Relaxed structures: P63/mmc V2AlC(0001) on Pnma GeSe(100)

10 cells of V2AlC(0001) on 4 of GeSe(100), with [5-4-10] along [010]; the film is strained by +1.3% and −4.9% in the plane and +1.1% along its normal. The learned potential PET-MAD placed the film on the substrate, for up to three pairs of terminations. DFT then relaxed up to 6 Å on each side of the interface, with the rest of the substrate held and the rest of the film rigid, and the same atoms of each slab alone.

The strained slab of P63/mmc V2AlC(0001) alone (20 Al, 20 C and 40 V atoms), relaxed in r2SCAN+rVV10:
80
Lattice="-7.5709 0 0 -3.7854 -9.1422 0 0 0 25.6" pbc="T T F"
V -4.365 -8.866 7.267
V -9.286 -7.952 7.267
V -6.636 -7.038 7.266
V -3.986 -6.124 7.267
V -8.908 -5.209 7.267
V -6.258 -4.295 7.267
V -3.608 -3.381 7.267
V -8.529 -2.467 7.267
V -5.879 -1.553 7.267
V -3.229 -0.638 7.267
C -5.981 -8.549 8.342
C -3.332 -7.635 8.342
C -8.253 -6.72 8.342
C -5.603 -5.806 8.342
C -2.953 -4.892 8.342
C -7.874 -3.978 8.342
C -5.224 -3.064 8.342
C -2.575 -2.149 8.342
C -7.496 -1.235 8.342
C -4.846 -0.321 8.342
V -7.604 -8.239 9.507
V -4.954 -7.325 9.507
V -9.875 -6.411 9.507
V -7.225 -5.497 9.507
V -4.575 -4.582 9.507
V -1.926 -3.668 9.507
V -6.847 -2.754 9.507
V -4.197 -1.84 9.507
V -1.547 -0.925 9.507
V -6.468 -0.011 9.507
Al -4.295 -8.816 11.68
Al -9.216 -7.902 11.68
Al -6.566 -6.988 11.68
Al -3.916 -6.074 11.68
Al -8.837 -5.159 11.68
Al -6.187 -4.245 11.68
Al -3.538 -3.331 11.68
Al -8.459 -2.417 11.68
Al -5.809 -1.502 11.68
Al -3.159 -0.588 11.68
V -10.248 -9.141 13.843
V -7.598 -8.227 13.843
V -4.948 -7.313 13.843
V -9.869 -6.399 13.843
V -7.219 -5.484 13.843
V -4.569 -4.57 13.843
V -1.92 -3.656 13.843
V -6.841 -2.742 13.843
V -4.191 -1.827 13.843
V -1.541 -0.913 13.843
C -5.965 -8.54 14.997
C -3.316 -7.626 14.997
C -8.237 -6.712 14.997
C -5.587 -5.798 14.997
C -2.937 -4.883 14.997
C -7.858 -3.969 14.997
C -5.208 -3.055 14.997
C -2.559 -2.141 14.997
C -7.48 -1.226 14.997
C -4.83 -0.312 14.997
V -4.333 -8.851 16.135
V -9.254 -7.937 16.135
V -6.604 -7.023 16.135
V -3.954 -6.109 16.135
V -8.876 -5.195 16.135
V -6.226 -4.28 16.135
V -3.576 -3.366 16.135
V -8.497 -2.452 16.135
V -5.847 -1.538 16.135
V -3.197 -0.624 16.135
Al -7.629 -8.259 18.346
Al -4.979 -7.345 18.346
Al -9.9 -6.431 18.346
Al -7.25 -5.516 18.346
Al -4.6 -4.602 18.346
Al -1.951 -3.688 18.346
Al -6.872 -2.774 18.346
Al -4.222 -1.86 18.346
Al -1.572 -0.945 18.346
Al -6.493 -0.031 18.346
